Relaxed structures: P42/nmc HfO2(101) on P42/nmc ZrO2(101)

1 cell of HfO2(101) on 1 of ZrO2(101), with [010] along [010]; the film is strained by +0.9% and +0.9% in the plane and −0.6% along its normal. The learned potential PET-MAD placed the film on the substrate, for up to three pairs of terminations. DFT then relaxed up to 6 Å on each side of the interface, with the rest of the substrate held and the rest of the film rigid, and the same atoms of each slab alone.

The strained slab of P42/nmc HfO2(101) alone (14 Hf and 28 O atoms), relaxed in r2SCAN+rVV10:
42
Lattice="3.5958 0 0 0 6.3232 0 0 0 33.6" pbc="T T F"
O 1.94 1.082 7.224
O 3.584 3.897 7.474
Hf 1.803 2.936 8.06
Hf 3.482 6.192 8.178
O 1.739 5.342 8.739
O 0.078 1.733 8.99
O 1.854 3.167 10.108
O 3.545 5.919 10.393
Hf 3.565 1.909 11.025
Hf 1.74 5.036 10.955
O 1.775 1.052 11.578
O 0.028 3.783 11.861
O 1.792 5.239 13.023
O 3.588 1.62 13.331
Hf 1.789 0.774 13.885
Hf 3.591 3.952 13.92
O 1.791 3.112 14.485
O 3.591 5.81 14.784
O 1.792 0.962 15.935
O 3.588 3.667 16.243
Hf 1.789 2.82 16.798
Hf 3.591 5.998 16.833
O 1.791 5.158 17.398
O 3.591 1.534 17.697
O 1.792 3.009 18.848
O 3.588 5.713 19.156
Hf 3.591 1.722 19.745
Hf 1.789 4.867 19.71
O 1.791 0.881 20.31
O 3.591 3.58 20.609
O 1.793 5.034 21.768
O 3.588 1.443 22.053
Hf 1.789 0.581 22.601
Hf 3.591 3.787 22.683
O 1.795 2.909 23.249
O 3.588 5.657 23.524
O 1.788 0.763 24.637
O 3.593 3.484 24.905
Hf 1.802 2.609 25.456
Hf 3.586 5.882 25.582
O 1.793 4.949 26.176
O 3.575 1.435 26.4
